Relaxed structures from a DFT study of SiCl4 adsorbed on Si0.5Ge0.5(100), with OH on each dimer's Si and H on its Ge, on alternate sides of the row

They can include metastable forms and reference structures, such as a clean host or a free molecule. Learned potentials proposed many of the starting structures, and made any amorphous part.

A slab (Cl4Ge28H24O4Si29), relaxed in r2SCAN+rVV10 with the first 32 atoms held:
89
Lattice="11.0667 0 0 0 11.0667 0 0 0 32" pbc="T T F"
H 3.598 0.842 5.015
H 9.121 0.841 5.006
H 4.704 1.916 5.021
H 10.257 1.954 5.036
H 0.807 3.582 5.037
H 6.372 3.599 5.017
H 1.93 4.685 5.029
H 7.483 4.721 5.046
H 9.133 6.326 5.044
H 3.584 6.371 5
H 4.724 7.489 5.036
H 10.237 7.505 5.044
H 0.831 9.102 5.049
H 6.342 9.119 5.042
H 1.928 10.234 5.017
H 7.467 10.225 5.018
Ge 2.767 0 5.959
Ge 8.3 0 5.959
Si 0 2.767 5.959
Ge 5.533 2.767 5.959
Ge 2.767 5.533 5.959
Si 8.3 5.533 5.959
Si 0 8.3 5.959
Si 5.533 8.3 5.959
Si 1.383 1.383 7.343
Ge 6.917 1.383 7.343
Si 4.15 4.15 7.343
Ge 9.683 4.15 7.343
Si 1.383 6.917 7.343
Si 6.917 6.917 7.343
Ge 4.15 9.683 7.343
Ge 9.683 9.683 7.343
Si 2.724 2.808 8.674
Si 0.049 5.516 8.702
Ge 5.538 5.527 8.721
Ge 2.755 8.274 8.743
Si 8.256 8.307 8.687
Si 5.546 11.052 8.715
Ge 0 0.041 8.761
Ge 8.334 2.737 8.788
Ge 4.115 1.389 9.991
Ge 9.663 6.907 9.985
Si 1.368 4.132 10.131
Si 6.934 4.155 10.066
Si 1.396 9.696 10.06
Si 9.718 1.394 10.226
Ge 4.165 6.912 10.217
Ge 6.904 9.672 10.165
Ge 5.532 2.774 11.385
Si 8.285 5.542 11.354
Ge 11.049 8.325 11.375
Si 2.768 11.053 11.359
Si 0.04 2.764 11.568
Ge 2.73 5.49 11.615
Si 5.538 8.304 11.627
Ge 8.337 11.062 11.634
Si 1.452 1.29 12.816
Ge 9.639 4.229 12.841
Si 6.987 6.842 12.829
Si 4.08 9.757 12.829
Ge 6.83 1.425 12.947
Ge 1.292 6.98 12.932
Si 9.764 9.611 12.92
Ge 4.214 4.081 12.968
Si 5.003 0.413 14.123
Ge 3.265 2.158 14.145
Ge 7.772 3.335 14.137
Si 6.051 5.098 14.122
Si 10.532 6.024 14.136
Ge 8.8 7.769 14.115
Ge 2.255 8.886 14.121
Si 0.484 10.606 14.08
H 2.82 2.487 15.586
H 8.221 2.995 15.564
O 5.592 5.567 15.646
H 8.368 8.124 15.552
H 2.655 8.541 15.567
O 5.355 10.875 15.623
O 0.002 11.05 15.608
O 10.876 5.484 15.668
H 0.562 0.618 16.064
H 6.147 6.223 16.077
H 0.379 6.044 16.202
H 5.753 0.419 16.252
Cl 5.591 2.661 17.503
Cl 8.326 0.827 17.645
Cl 8.475 4.073 18.32
Si 7.357 2.398 18.472
Cl 6.984 2.015 20.423

A slab (Cl4Ge28H24O4Si29), relaxed in r2SCAN+rVV10 with the first 32 atoms held:
89
Lattice="11.0667 0 0 0 11.0667 0 0 0 32" pbc="T T F"
H 3.598 0.842 5.015
H 9.121 0.841 5.006
H 4.704 1.916 5.021
H 10.257 1.954 5.036
H 0.807 3.582 5.037
H 6.372 3.599 5.017
H 1.93 4.685 5.029
H 7.483 4.721 5.046
H 9.133 6.326 5.044
H 3.584 6.371 5
H 4.724 7.489 5.036
H 10.237 7.505 5.044
H 0.831 9.102 5.049
H 6.342 9.119 5.042
H 1.928 10.234 5.017
H 7.467 10.225 5.018
Ge 2.767 0 5.959
Ge 8.3 0 5.959
Si 0 2.767 5.959
Ge 5.533 2.767 5.959
Ge 2.767 5.533 5.959
Si 8.3 5.533 5.959
Si 0 8.3 5.959
Si 5.533 8.3 5.959
Si 1.383 1.383 7.343
Ge 6.917 1.383 7.343
Si 4.15 4.15 7.343
Ge 9.683 4.15 7.343
Si 1.383 6.917 7.343
Si 6.917 6.917 7.343
Ge 4.15 9.683 7.343
Ge 9.683 9.683 7.343
Si 2.722 2.808 8.675
Si 0.047 5.517 8.703
Ge 5.538 5.53 8.72
Ge 2.756 8.275 8.741
Si 8.256 8.305 8.689
Si 5.546 11.052 8.715
Ge 0.002 0.042 8.76
Ge 8.334 2.737 8.785
Ge 4.115 1.388 9.991
Ge 9.662 6.904 9.99
Si 1.365 4.133 10.132
Si 6.936 4.156 10.061
Si 1.401 9.698 10.058
Si 9.719 1.397 10.224
Ge 4.165 6.916 10.216
Ge 6.903 9.672 10.165
Ge 5.531 2.78 11.376
Si 8.282 5.535 11.359
Ge 11.054 8.328 11.369
Si 2.773 11.052 11.364
Ge 8.338 -0.001 11.629
Si 0.037 2.765 11.572
Ge 2.727 5.496 11.61
Si 5.537 8.306 11.63
Si 1.453 1.292 12.814
Si 6.979 6.837 12.827
Si 4.084 9.759 12.844
Ge 6.832 1.436 12.936
Ge 9.637 4.228 12.856
Ge 1.291 6.985 12.929
Si 9.768 9.617 12.909
Ge 4.21 4.084 12.956
Si 5.008 0.432 14.118
Ge 3.263 2.166 14.139
Si 6.037 5.095 14.124
Si 10.533 6.033 14.137
Ge 8.795 7.776 14.09
Ge 2.252 8.886 14.125
Si 0.486 10.608 14.078
Ge 7.765 3.338 14.158
H 8.328 8.171 15.498
H 2.828 2.498 15.581
H 8.168 2.99 15.606
O 5.54 5.536 15.64
H 2.642 8.541 15.574
O 5.389 10.953 15.64
O 0.016 11.058 15.607
O 10.891 5.484 15.659
H 0.564 0.651 16.043
H 5.963 0.454 16.163
H 6.177 6.001 16.192
H 0.117 6.141 16.298
Cl 8.271 5.778 17.765
Cl 10.32 8.38 17.787
Cl 7.04 8.828 18.015
Si 8.587 7.632 18.526
Cl 8.724 7.512 20.539

A slab (Cl4Ge28H24O4Si29), relaxed in r2SCAN+rVV10 with the first 32 atoms held:
89
Lattice="11.0667 0 0 0 11.0667 0 0 0 32" pbc="T T F"
H 3.598 0.842 5.015
H 9.121 0.841 5.006
H 4.704 1.916 5.021
H 10.257 1.954 5.036
H 0.807 3.582 5.037
H 6.372 3.599 5.017
H 1.93 4.685 5.029
H 7.483 4.721 5.046
H 9.133 6.326 5.044
H 3.584 6.371 5
H 4.724 7.489 5.036
H 10.237 7.505 5.044
H 0.831 9.102 5.049
H 6.342 9.119 5.042
H 1.928 10.234 5.017
H 7.467 10.225 5.018
Ge 2.767 0 5.959
Ge 8.3 0 5.959
Si 0 2.767 5.959
Ge 5.533 2.767 5.959
Ge 2.767 5.533 5.959
Si 8.3 5.533 5.959
Si 0 8.3 5.959
Si 5.533 8.3 5.959
Si 1.383 1.383 7.343
Ge 6.917 1.383 7.343
Si 4.15 4.15 7.343
Ge 9.683 4.15 7.343
Si 1.383 6.917 7.343
Si 6.917 6.917 7.343
Ge 4.15 9.683 7.343
Ge 9.683 9.683 7.343
Si 2.723 2.809 8.673
Si 0.047 5.517 8.703
Ge 5.538 5.528 8.72
Ge 2.755 8.274 8.743
Si 8.257 8.305 8.688
Si 5.548 11.051 8.714
Ge 0.002 0.04 8.761
Ge 8.334 2.737 8.788
Ge 4.118 1.392 9.986
Ge 9.662 6.904 9.991
Si 1.366 4.132 10.13
Si 6.935 4.157 10.064
Si 1.397 9.694 10.062
Si 9.719 1.392 10.226
Ge 4.167 6.913 10.217
Ge 6.908 9.671 10.165
Ge 5.532 2.778 11.379
Si 8.284 5.536 11.361
Ge 11.049 8.323 11.379
Si 2.774 11.056 11.353
Si 0.038 2.763 11.568
Ge 2.729 5.491 11.611
Si 5.544 8.303 11.628
Ge 8.341 11.06 11.637
Si 1.456 1.289 12.808
Ge 9.635 4.221 12.85
Si 6.988 6.84 12.837
Si 4.088 9.762 12.823
Ge 6.832 1.432 12.939
Ge 1.29 6.973 12.932
Si 9.768 9.61 12.929
Ge 4.212 4.082 12.962
Si 5.004 0.427 14.114
Ge 3.261 2.161 14.139
Si 6.044 5.094 14.124
Si 10.538 6.01 14.144
Ge 8.807 7.762 14.122
Ge 2.262 8.883 14.095
Si 0.496 10.61 14.079
Ge 7.767 3.332 14.159
H 2.701 8.525 15.52
O 0.028 0.007 15.603
H 2.824 2.485 15.582
H 8.174 2.987 15.604
H 8.366 8.118 15.557
O 5.37 10.934 15.635
O 10.874 5.429 15.657
O 5.577 5.55 15.651
H 0.628 0.593 16.074
H 6.111 6.229 16.075
H 5.95 0.421 16.165
H 0.154 6.061 16.295
Cl 0.023 8.272 17.485
Cl 2.916 6.721 17.809
Cl 2.764 10.029 18.081
Si 1.81 8.286 18.452
Cl 1.483 8.113 20.44

A slab (Cl4Ge28H24O4Si29), relaxed in r2SCAN+rVV10 with the first 32 atoms held:
89
Lattice="11.0667 0 0 0 11.0667 0 0 0 32" pbc="T T F"
H 3.598 0.842 5.015
H 9.121 0.841 5.006
H 4.704 1.916 5.021
H 10.257 1.954 5.036
H 0.807 3.582 5.037
H 6.372 3.599 5.017
H 1.93 4.685 5.029
H 7.483 4.721 5.046
H 9.133 6.326 5.044
H 3.584 6.371 5
H 4.724 7.489 5.036
H 10.237 7.505 5.044
H 0.831 9.102 5.049
H 6.342 9.119 5.042
H 1.928 10.234 5.017
H 7.467 10.225 5.018
Ge 2.767 0 5.959
Ge 8.3 0 5.959
Si 0 2.767 5.959
Ge 5.533 2.767 5.959
Ge 2.767 5.533 5.959
Si 8.3 5.533 5.959
Si 0 8.3 5.959
Si 5.533 8.3 5.959
Si 1.383 1.383 7.343
Ge 6.917 1.383 7.343
Si 4.15 4.15 7.343
Ge 9.683 4.15 7.343
Si 1.383 6.917 7.343
Si 6.917 6.917 7.343
Ge 4.15 9.683 7.343
Ge 9.683 9.683 7.343
Si 2.723 2.808 8.676
Si 0.048 5.516 8.703
Ge 5.539 5.529 8.722
Ge 2.755 8.274 8.74
Si 8.257 8.304 8.689
Si 5.546 11.052 8.715
Ge 0.002 0.042 8.761
Ge 8.334 2.737 8.786
Ge 4.116 1.389 9.992
Ge 9.664 6.903 9.99
Si 1.365 4.131 10.132
Si 6.94 4.159 10.065
Si 1.399 9.695 10.057
Si 9.718 1.397 10.224
Ge 4.165 6.915 10.216
Ge 6.905 9.672 10.165
Ge 5.534 2.781 11.379
Si 8.292 5.535 11.365
Ge 11.053 8.325 11.374
Si 2.773 11.048 11.359
Si 0.034 2.767 11.572
Ge 2.725 5.495 11.611
Si 5.538 8.305 11.628
Ge 8.341 11.063 11.63
Si 1.445 1.282 12.805
Si 6.984 6.84 12.827
Si 4.085 9.756 12.84
Ge 6.836 1.435 12.937
Ge 9.651 4.237 12.871
Ge 1.293 6.983 12.937
Si 9.768 9.613 12.916
Ge 4.212 4.088 12.959
Si 5.008 0.43 14.111
Ge 3.261 2.156 14.111
Si 6.049 5.095 14.121
Ge 8.782 7.785 14.114
Ge 2.261 8.882 14.128
Si 0.489 10.6 14.084
Ge 7.772 3.334 14.157
Si 10.522 6.071 14.159
H 2.817 2.47 15.549
H 8.352 8.142 15.547
H 8.167 2.989 15.607
O 5.59 5.559 15.648
H 2.661 8.536 15.572
O 0 11.04 15.605
O 5.367 10.961 15.641
O 10.807 5.749 15.757
H 0.577 5.332 15.985
H 0.601 0.524 16.116
H 6.174 6.177 16.097
H 5.927 0.467 16.174
Cl 2.784 4.93 17.317
Cl 0.285 2.777 17.477
Si 1.988 3.405 18.385
Cl 3.303 1.872 18.482
Cl 1.552 4.039 20.251
